Relaxed surfaces of Cu3Sn (Pmmn)

Miller indices refer to the conventional cell with roughly a = 4.3 Å, b = 5.5 Å, c = 4.8 Å. A slab's termination, or an adsorbate's site, needn't be the most stable one. Unless it was free, the lattice is the bulk crystal's, which may come from another functional.

A (021) slab (30 Cu and 10 Sn atoms), relaxed in PBEsol:
40
Lattice="4.2624 0 0 0 10.992 0 0 0 24.6681" pbc="T T F"
Sn 3.197 5.554 7.174
Cu 3.197 10.841 7.405
Cu 3.197 2.787 7.473
Cu 3.197 8.237 7.53
Sn 1.066 1.324 7.697
Cu 1.066 4.06 7.985
Cu 1.066 9.558 8.026
Cu 1.066 6.991 8.073
Cu 3.197 4.057 9.548
Cu 3.197 1.415 9.641
Cu 3.197 6.867 9.698
Sn 3.197 9.67 9.715
Cu 1.066 2.692 10.232
Sn 1.066 5.452 10.305
Cu 1.066 0.191 10.358
Cu 1.066 8.188 10.352
Cu 3.197 8.139 11.903
Cu 3.197 0.116 12.022
Sn 3.197 2.825 11.96
Cu 3.197 5.574 12.059
Cu 1.066 1.365 12.647
Cu 1.066 6.899 12.609
Sn 1.066 9.648 12.708
Cu 1.066 4.333 12.765
Cu 3.197 1.29 14.31
Cu 3.197 4.285 14.316
Sn 3.197 7.021 14.364
Cu 3.197 9.781 14.437
Cu 1.066 0.066 15.027
Sn 1.066 2.803 14.953
Cu 1.066 5.605 14.97
Cu 1.066 8.416 15.12
Cu 3.197 2.915 16.642
Cu 3.197 5.482 16.595
Cu 3.197 8.413 16.683
Sn 3.197 0.156 16.971
Cu 1.066 4.236 17.138
Cu 1.066 9.685 17.196
Cu 1.066 1.632 17.263
Sn 1.066 6.919 17.494

A (001) slab (18 Cu and 6 Sn atoms), relaxed in PBEsol:
24
Lattice="4.2624 0 0 0 5.4243 0 0 0 27.1288" pbc="T T F"
Sn 1.066 1.356 7.053
Cu 1.066 4.068 7.47
Cu 3.197 2.743 8.012
Cu 3.197 5.393 8.012
Cu 1.066 0.05 9.514
Cu 1.066 2.662 9.514
Cu 3.197 1.356 10.15
Sn 3.197 4.068 10.42
Sn 1.066 1.356 11.921
Cu 1.066 4.068 12.148
Cu 3.197 2.734 12.819
Cu 3.197 5.402 12.819
Cu 1.066 0.022 14.309
Cu 1.066 2.69 14.309
Cu 3.197 1.356 14.981
Sn 3.197 4.068 15.208
Sn 1.066 1.356 16.709
Cu 1.066 4.068 16.979
Cu 3.197 2.762 17.615
Cu 3.197 5.375 17.615
Cu 1.066 0.031 19.116
Cu 1.066 2.681 19.116
Cu 3.197 1.356 19.659
Sn 3.197 4.068 20.076

A (121) slab (30 Cu and 10 Sn atoms), relaxed in PBEsol:
40
Lattice="6.4046 0 0 -0.731 8.3611 0 0 0 22.9526" pbc="T T F"
Sn 2.731 0.564 6.973
Sn 3.052 4.304 7.246
Cu 0.997 2.611 7.326
Cu 5.746 4.514 7.397
Cu 3.713 6.95 7.364
Cu 0.112 0.22 7.58
Cu 4.843 2.211 7.624
Cu 1.288 6.425 7.677
Cu 4.454 0.286 9.193
Cu 2.828 2.255 9.229
Cu 1.014 4.403 9.202
Sn 5.572 6.478 9.175
Cu 4.711 3.986 9.63
Cu 2.915 6.097 9.581
Cu 1.277 8.181 9.625
Sn 0.172 1.881 9.698
Cu 4.42 2.027 11.249
Cu 0.915 6.141 11.237
Sn 2.643 4.047 11.292
Cu -0.664 8.095 11.352
Cu -0.067 3.786 11.601
Cu 1.984 1.492 11.704
Cu 4.759 5.739 11.716
Sn 3.03 7.833 11.661
Sn 6.232 1.638 13.255
Cu 4.396 3.699 13.328
Cu 0.963 7.894 13.322
Cu 2.758 5.783 13.371
Cu 3.577 1.265 13.723
Cu 1.95 3.233 13.759
Sn 0.102 5.402 13.778
Cu 4.66 7.478 13.75
Cu 1.561 1.308 15.329
Cu 4.385 5.455 15.276
Cu -0.112 3.299 15.373
Cu 5.407 0.908 15.626
Cu 1.961 4.93 15.589
Cu -0.073 7.367 15.556
Sn 2.622 7.576 15.707
Sn 3.673 2.955 15.979

A (100) slab (18 Cu and 6 Sn atoms), relaxed in PBEsol:
24
Lattice="4.7802 0 0 0 5.4243 0 0 0 24.9361" pbc="T T F"
Sn 4.031 1.356 6.905
Cu 1.653 0.028 7.195
Cu 1.653 2.684 7.195
Cu 3.839 4.068 7.204
Cu 3.166 0.06 9.265
Cu 0.869 1.356 9.267
Cu 3.166 2.652 9.265
Sn 0.764 4.068 9.264
Cu 1.661 0.037 11.384
Cu 1.661 2.675 11.384
Cu 3.785 4.068 11.371
Sn 4.052 1.356 11.46
Sn 0.728 4.068 13.476
Cu 0.995 1.356 13.566
Cu 3.119 2.749 13.552
Cu 3.119 5.387 13.552
Sn 4.016 1.356 15.672
Cu 1.614 2.772 15.671
Cu 3.912 4.068 15.669
Cu 1.614 5.364 15.671
Cu 0.941 1.356 17.733
Cu 3.127 2.74 17.741
Cu 3.127 5.396 17.741
Sn 0.749 4.068 18.031

A (111) slab (24 Cu and 8 Sn atoms), relaxed in PBEsol:
32
Lattice="6.4046 0 0 2.8368 6.2884 0 0 0 24.7504" pbc="T T F"
Cu 7.694 5.333 7.528
Sn 3.085 3.387 7.663
Cu 5.763 3.644 7.688
Cu 0.929 1.844 8.179
Sn 5.457 6.203 8.342
Cu 4.852 1.471 8.508
Cu 2.986 5.831 9.16
Cu 7.419 3.999 9.513
Cu 4.713 3.888 9.912
Cu 2.865 2.065 10.131
Cu 4.38 0.046 10.545
Sn 6.466 1.807 10.658
Cu 4.764 6.171 11.156
Sn 2.664 4.465 11.525
Cu 6.329 4.267 11.796
Cu 4.427 2.548 12.155
Cu 1.978 2.131 12.595
Cu 6.48 0.412 12.955
Sn 3.74 0.214 13.225
Cu 4.478 4.797 13.595
Sn 6.343 2.872 14.092
Cu 8.429 4.633 14.205
Cu 3.539 2.614 14.619
Cu 1.692 0.791 14.839
Cu 5.39 0.68 15.237
Cu 6.256 5.137 15.591
Cu 1.552 3.208 16.242
Sn 3.784 4.764 16.408
Cu 5.476 2.835 16.571
Cu 0.642 1.035 17.063
Sn 3.319 1.292 17.088
Cu 7.952 5.634 17.222

A (103) slab (42 Cu and 14 Sn atoms), relaxed in PBEsol:
56
Lattice="5.4243 0 0 0 13.6516 0 0 0 24.0766" pbc="T T F"
Sn 4.068 11.994 7.13
Cu 2.786 9.717 7.479
Cu 5.351 9.717 7.479
Cu 1.356 11.825 7.55
Sn 1.356 4.948 7.803
Cu 4.068 4.987 7.985
Cu 2.778 7.208 8.031
Cu 5.359 7.208 8.031
Sn 4.068 2.345 8.27
Cu 0.049 0.067 8.638
Cu 2.664 0.067 8.638
Cu 1.356 2.287 8.787
Sn 1.356 8.905 9.509
Cu 4.068 8.96 9.467
Cu 2.751 11.245 9.535
Cu 5.385 11.245 9.535
Cu 0.016 4.048 10.091
Cu 2.696 4.048 10.091
Cu 1.356 6.259 10.342
Sn 4.068 6.342 10.251
Cu 2.803 1.574 10.698
Cu 5.334 1.574 10.698
Cu 4.068 13.038 10.687
Sn 1.356 12.977 11.013
Cu 2.719 8.14 11.686
Cu 5.417 8.14 11.686
Sn 4.068 10.478 11.787
Cu 1.356 10.357 11.931
Cu 4.068 3.294 12.145
Sn 1.356 3.174 12.289
Cu 0.007 5.511 12.391
Cu 2.705 5.511 12.391
Sn 4.068 0.675 13.064
Cu 1.356 0.614 13.389
Cu 0.091 12.078 13.379
Cu 2.621 12.078 13.379
Cu 4.068 7.392 13.734
Sn 1.356 7.309 13.825
Cu 2.728 9.603 13.986
Cu 5.408 9.603 13.986
Cu 0.039 2.406 14.542
Cu 2.673 2.406 14.542
Cu 1.356 4.691 14.61
Sn 4.068 4.747 14.568
Cu 4.068 11.365 15.289
Cu 2.761 13.585 15.439
Cu 5.376 13.585 15.439
Sn 1.356 11.307 15.806
Cu 0.066 6.444 16.045
Cu 2.646 6.444 16.045
Cu 1.356 8.665 16.092
Sn 4.068 8.704 16.274
Cu 4.068 1.826 16.527
Cu 0.074 3.934 16.598
Cu 2.639 3.934 16.598
Sn 1.356 1.657 16.947

A (231) slab (48 Cu and 16 Sn atoms), relaxed in PBEsol:
64
Lattice="8.393 0 0 3.2804 9.9402 0 0 0 25.0056" pbc="T T F"
Cu 1.3 2.222 7.497
Sn 9.527 4.795 7.615
Sn 5.729 5.133 7.621
Cu 3.538 3.657 7.682
Cu 7.429 3.073 7.955
Cu 7.86 6.61 8.257
Cu 3.378 5.956 8.548
Cu 9.976 7.897 8.573
Cu 5.622 7.605 8.714
Sn 3.271 1.318 8.805
Cu 0.985 0.024 8.879
Sn 6.786 0.691 8.911
Cu 7.833 8.988 9.051
Cu 5.354 3.017 9.378
Cu 9.052 2.386 9.785
Cu 7.439 4.524 9.874
Cu 2.863 3.931 10.023
Cu 9.746 6.022 10.127
Sn 3.592 7.788 10.337
Cu 5.074 5.385 10.377
Cu 5.914 9.323 10.664
Sn 7.293 7.009 10.772
Cu 4.799 0.801 10.947
Cu 9.575 8.619 10.991
Cu 0.17 0.405 11.248
Cu 7.006 2.41 11.263
Cu 2.394 1.759 11.553
Sn 9.231 4.011 11.807
Sn 4.57 3.278 11.987
Cu 3.099 5.593 12.034
Cu 6.734 4.79 12.355
Cu 5.163 6.983 12.395
Cu 9.233 6.657 12.611
Cu 7.662 8.849 12.65
Sn 6.546 0.421 13.018
Cu 2.904 8.046 12.971
Sn 5.165 9.628 13.199
Cu 8.722 1.94 13.452
Cu 4.109 1.29 13.742
Cu 2.553 3.294 13.758
Cu 4.821 5.02 14.014
Cu 6.317 2.898 14.059
Sn 7.103 6.631 14.233
Cu 8.482 4.316 14.341
Cu 9.322 8.254 14.628
Sn 2.411 5.851 14.669
Cu 4.65 7.617 14.879
Cu 11.533 9.708 14.982
Cu 6.957 9.116 15.131
Cu 2.064 1.313 15.221
Cu 5.761 0.682 15.627
Cu 6.563 4.652 15.955
Sn 4.33 3.008 16.094
Cu 1.737 3.675 16.126
Sn 7.844 2.381 16.201
Cu 8.774 6.034 16.292
Cu 4.42 5.742 16.433
Cu 2.625 7.684 16.458
Cu 6.536 7.029 16.748
Cu 3.687 0.626 17.051
Cu 7.577 0.042 17.324
Sn 8.666 8.506 17.384
Sn 4.869 8.845 17.391
Cu 1.422 1.477 17.509

A (102) slab (30 Cu and 10 Sn atoms), relaxed in PBEsol:
40
Lattice="5.4243 0 0 0 9.7736 0 0 0 23.2599" pbc="T T F"
Sn 1.356 9.2 7.166
Sn 4.068 6.564 7.311
Cu 4.068 9.218 7.352
Cu 2.779 4.261 7.505
Cu 5.358 4.261 7.505
Cu 2.776 1.653 7.711
Cu 5.36 1.653 7.711
Cu 1.356 6.377 7.848
Cu 0.019 7.984 9.309
Cu 2.693 7.984 9.309
Sn 1.356 3.132 9.394
Cu 4.068 3.175 9.355
Cu 2.787 5.45 9.706
Cu 5.35 5.45 9.706
Cu 1.356 0.375 9.843
Sn 4.068 0.469 9.773
Cu 4.068 7.012 11.259
Sn 1.356 6.867 11.43
Cu 0.005 2.008 11.458
Cu 2.708 2.008 11.458
Sn 4.068 4.287 11.83
Cu 2.717 9.146 11.802
Cu 5.42 9.146 11.802
Cu 1.356 4.141 12.001
Cu 4.068 1.004 13.417
Sn 1.356 0.911 13.487
Cu 0.075 5.704 13.554
Cu 2.638 5.704 13.554
Cu 1.356 7.979 13.905
Sn 4.068 8.022 13.865
Cu 2.731 3.17 13.951
Cu 5.405 3.17 13.951
Cu 4.068 4.777 15.411
Cu 0.064 9.501 15.549
Cu 2.648 9.501 15.549
Cu 0.066 6.892 15.755
Cu 2.646 6.892 15.755
Cu 1.356 1.935 15.908
Sn 1.356 4.59 15.948
Sn 4.068 1.953 16.093

A (101) slab (24 Cu and 8 Sn atoms), relaxed in PBEsol:
32
Lattice="5.4243 0 0 0 6.4046 0 0 0 26.3999" pbc="T T F"
Cu 2.748 1.525 7.442
Cu 5.388 1.525 7.442
Sn 4.068 3.72 7.856
Cu 1.356 3.335 8.418
Sn 1.356 6.023 8.51
Cu 4.068 6.222 8.7
Cu 2.758 1.814 9.856
Cu 5.379 1.814 9.856
Cu 2.759 4.388 10.246
Cu 5.378 4.388 10.246
Cu 1.356 6.366 11.317
Sn 4.068 0.066 11.368
Cu 4.068 2.827 11.813
Sn 1.356 2.696 11.898
Cu 2.718 4.769 12.896
Cu 5.418 4.769 12.896
Cu 0.006 0.904 13.504
Cu 2.706 0.904 13.504
Sn 4.068 2.978 14.502
Cu 1.356 2.846 14.587
Sn 1.356 5.607 15.032
Cu 4.068 5.712 15.083
Cu 0.047 1.285 16.153
Cu 2.665 1.285 16.153
Cu 0.046 3.86 16.544
Cu 2.666 3.86 16.544
Cu 1.356 5.856 17.7
Sn 4.068 6.056 17.89
Cu 4.068 2.338 17.982
Sn 1.356 1.954 18.544
Cu 0.036 4.149 18.958
Cu 2.676 4.149 18.958

A (311) slab (48 Cu and 16 Sn atoms), relaxed in PBEsol:
64
Lattice="7.2301 0 0 2.2513 11.5726 0 0 0 25.9246" pbc="T T F"
Sn 4.688 2.33 7.468
Cu 7.224 3.012 7.585
Cu 2.112 1.564 8.028
Cu 6.774 0.732 8.272
Sn 3.802 10.63 8.593
Cu 6.392 11.561 8.578
Cu 6.687 5.265 8.742
Sn 1.846 4.092 8.942
Cu 4.378 4.592 8.983
Cu 8.412 10.01 9.192
Cu 5.918 9.27 9.443
Cu 6.219 3.04 9.746
Sn 7.858 7.483 9.782
Cu 3.227 8.355 9.775
Cu 3.558 2.19 10.009
Cu 5.243 6.723 10.231
Cu 1.052 1.488 10.259
Cu 2.821 6.013 10.531
Sn 5.648 0.634 10.665
Cu 5.241 11.429 10.886
Cu 7.35 5.019 11.072
Cu 2.693 10.516 11.244
Sn 4.696 4.238 11.538
Cu 7.416 9.704 11.541
Cu 2.079 3.375 11.66
Sn 4.82 8.964 11.826
Cu 6.931 2.718 12.089
Cu 2.171 8.119 12.09
Cu 6.777 7.18 12.403
Cu 3.983 1.638 12.461
Cu 4.244 6.571 12.711
Sn 1.455 0.845 12.86
Sn 1.705 5.629 13.064
Cu 8.398 11.476 13.213
Cu 6.407 4.836 13.463
Cu 5.865 10.866 13.522
Cu 3.459 3.756 13.836
Cu 3.241 9.927 13.835
Sn 7.822 9.083 14.098
Cu 1.081 3.099 14.265
Sn 5.694 2.236 14.386
Cu 5.225 8.342 14.383
Cu 2.719 7.531 14.68
Cu 3.04 1.455 14.852
Cu 7.401 6.617 15.039
Sn 4.743 5.84 15.259
Cu 0.339 0.462 15.393
Cu 2.109 4.986 15.666
Cu 7.399 11.324 15.694
Cu 6.832 4.284 15.916
Cu 2.185 9.692 16.15
Sn 4.784 10.564 16.143
Cu 4.171 3.434 16.179
Cu 6.724 8.777 16.481
Cu 4.23 8.036 16.732
Cu 6.012 1.882 16.942
Sn 1.314 2.382 16.983
Cu 3.704 1.209 17.182
Cu 6.25 6.485 17.347
Sn 1.61 7.417 17.332
Cu 3.616 5.742 17.653
Cu 1.048 4.91 17.897
Cu 3.167 3.462 18.34
Sn 5.703 4.144 18.457

A (113) slab (48 Cu and 16 Sn atoms), relaxed in PBEsol:
64
Lattice="6.8987 0 0 -1.0021 11.133 0 0 0 26.9274" pbc="T T F"
Cu 4.803 8.246 7.576
Sn 0.016 9.89 7.674
Cu 0.302 7.339 7.792
Cu 2.401 8.668 8.299
Cu 3.089 0.004 8.762
Sn 5.997 5.268 8.937
Cu 3.677 6.616 8.947
Sn 5.165 1.685 8.974
Cu 4.486 10.195 8.971
Cu 0.691 0.549 9.595
Cu 5.831 8.006 9.749
Cu 1.298 6.935 9.927
Cu 0.362 3.047 9.977
Sn 2.556 4.613 10.128
Cu 2.752 2.016 10.215
Cu 0.943 9.53 10.3
Sn 3.379 8.479 10.786
Cu 4.963 3.615 10.9
Cu 3.151 11.103 10.999
Cu 4.724 6.143 11.321
Cu 5.519 10.028 11.288
Cu 0.178 5.13 11.526
Cu 6.216 1.404 11.564
Sn 1.739 0.338 12.162
Cu 1.527 3.032 12.224
Sn -0.042 7.757 12.157
Cu 2.331 6.555 12.287
Cu 3.884 1.963 12.499
Cu 3.56 4.454 12.862
Cu 2.059 9.19 13.038
Cu 4.488 8.214 13.238
Sn 6.019 3.328 13.391
Sn 4.142 10.831 13.537
Cu 5.674 5.946 13.689
Cu 1.204 4.97 13.89
Cu -0.297 9.706 14.065
Cu 0.381 1.064 14.428
Cu 0.932 7.605 14.641
Cu 1.736 11.127 14.704
Sn 2.526 2.689 14.765
Sn 3.305 6.403 14.771
Cu 4.948 1.622 15.363
Cu 3.085 9.03 15.402
Cu 4.643 4.132 15.64
Cu 5.438 8.017 15.607
Cu 0.112 3.057 15.929
Cu 5.199 10.545 16.027
Sn -0.116 5.681 16.142
Cu 2.32 4.63 16.628
Cu 1.513 1.01 16.712
Sn 0.707 9.547 16.799
Cu 1.965 7.225 17.001
Cu 2.901 11.112 16.951
Cu 4.33 6.153 17.179
Cu 3.574 2.478 17.332
Sn 5.998 1.342 17.953
Cu 5.676 3.965 17.956
Cu -0.414 7.544 17.98
Sn 4.165 8.892 17.99
Cu 1.176 3.023 18.165
Cu 0.862 5.491 18.628
Cu 2.961 6.821 19.136
Sn 3.247 4.27 19.253
Cu 5.359 5.914 19.352

A (103) slab (42 Cu and 14 Sn atoms), relaxed in PBEsol:
56
Lattice="5.4243 0 0 0 13.6516 0 0 0 25.5691" pbc="T T F"
Sn 4.068 12.126 7.215
Cu 2.767 9.914 7.582
Cu 5.37 9.914 7.582
Cu 1.356 11.987 7.694
Sn 4.068 2.409 8.541
Cu 2.724 0.083 8.828
Cu 5.413 0.083 8.828
Cu 1.356 2.22 8.957
Sn 1.356 8.666 9.342
Cu 4.068 8.964 9.504
Cu 2.737 11.215 9.662
Cu 5.4 11.215 9.662
Sn 4.068 6.304 9.818
Cu 0.044 4.065 10.13
Cu 2.668 4.065 10.13
Cu 1.356 6.211 10.389
Cu 2.787 1.57 10.882
Cu 5.35 1.57 10.882
Cu 4.068 12.991 10.891
Sn 1.356 12.974 11.063
Cu 2.767 8.041 11.616
Cu 5.37 8.041 11.616
Cu 1.356 10.243 11.756
Sn 4.068 10.375 11.843
Cu 4.068 3.323 12.168
Cu 2.806 5.553 12.282
Cu 5.33 5.553 12.282
Sn 1.356 3.258 12.373
Sn 4.068 0.735 13.196
Cu 0.094 12.091 13.287
Cu 2.618 12.091 13.287
Cu 1.356 0.67 13.401
Sn 1.356 7.27 13.726
Cu 4.068 7.401 13.813
Cu 0.055 9.604 13.954
Cu 2.658 9.604 13.954
Sn 4.068 4.67 14.507
Cu 0.074 2.423 14.687
Cu 2.638 2.423 14.687
Cu 1.356 4.653 14.678
Cu 4.068 11.434 15.18
Cu 2.756 13.579 15.439
Cu 5.38 13.579 15.439
Sn 1.356 11.34 15.751
Cu 0.024 6.429 15.907
Cu 2.688 6.429 15.907
Cu 1.356 8.68 16.065
Sn 4.068 8.979 16.228
Cu 4.068 1.772 16.612
Cu 0.012 3.909 16.742
Cu 2.701 3.909 16.742
Sn 1.356 1.584 17.028
Cu 4.068 5.658 17.875
Cu 0.055 7.73 17.987
Cu 2.658 7.73 17.987
Sn 1.356 5.518 18.354
